Relaxed point defects in CuMn2KO6 (P-31m)

Each is one defect in a periodic cell, named by the atoms that it adds and removes. Nearby atoms may have rearranged, and its site needn't be the most stable one. Unless it was free, the lattice is the bulk crystal's, which may come from another functional.

One O vacancy (Cu8K8Mn16O47, net moment 34 μB), relaxed in r2SCAN+U:
79
Lattice="0 -8.6089 -6.393 0 -8.6089 6.393 -9.9407 0 19.179" pbc="T T T"
K -0.241 -8.61 -2.331
O -1.583 -11.432 -0.139
O -1.676 -8.606 -0.129
O -1.589 -5.787 -0.137
Mn -2.446 -10.052 0.854
Mn -2.439 -7.173 0.853
O -0.794 -15.767 1.796
O -0.717 -12.931 1.834
O -0.814 -10.098 1.84
O -3.223 -8.61 1.836
O -0.816 -7.12 1.841
O -0.728 -4.291 1.832
O -0.808 -1.448 1.805
K -2.449 -12.912 4.04
K -2.452 -4.297 4.045
K -4.811 -8.624 4.055
K -0.031 -8.619 4.052
O -1.588 -11.427 6.238
O -1.825 -8.612 6.153
O -1.577 -5.794 6.236
O -4.149 -12.91 6.258
O -4.098 -10.102 6.254
O -4.093 -7.124 6.254
O -4.13 -4.328 6.256
Cu -2.433 -12.899 7.242
Mn -2.441 -10.021 7.209
Cu -4.933 -8.61 7.245
Mn -2.443 -7.198 7.208
Cu -2.435 -4.319 7.244
Mn -4.923 -11.47 7.253
Mn -4.922 -5.75 7.252
O -3.302 -14.392 8.239
O -5.701 -12.917 8.231
O -3.297 -11.428 8.228
O -5.789 -10.091 8.238
O -3.214 -8.609 8.227
O -5.788 -7.133 8.241
O -3.288 -5.797 8.229
O -5.693 -4.309 8.231
O -3.289 -2.825 8.231
K -4.949 -8.624 10.432
O -6.464 -11.564 12.552
O -9.042 -10.054 12.643
O -4.063 -10.092 12.638
O -9.008 -7.142 12.628
O -6.527 -5.732 12.586
O -6.56 -2.814 12.649
O -6.554 -14.419 12.651
O -6.669 -8.571 12.654
O -4.069 -7.117 12.65
Mn -7.391 -10.098 13.54
Mn -7.371 -7.069 13.495
Mn -7.415 -15.783 13.64
Cu -7.4 -12.919 13.618
Mn -4.917 -11.503 13.613
Cu -9.865 -8.599 13.594
Cu -4.934 -8.612 13.628
Mn -4.897 -5.722 13.642
Cu -7.411 -4.278 13.634
Mn -7.417 -1.427 13.639
O -8.272 -14.392 14.621
O -8.269 -11.426 14.605
O -5.793 -10.101 14.585
O -5.821 -7.117 14.59
O -8.253 -5.811 14.594
O -8.27 -2.824 14.626
K -7.447 -12.842 16.799
K -7.408 -4.367 16.825
O -9.118 -12.913 19.035
O -9.048 -10.089 19.039
O -6.644 -8.612 19.043
O -9.048 -7.128 19.039
O -9.126 -4.3 19.031
Mn -9.902 -14.356 20.013
Mn -9.901 -11.481 20.027
Cu -9.899 -8.607 20.035
Mn -9.895 -5.731 20.026
Mn -9.898 -2.855 20.017
O -8.194 -8.613 21.023
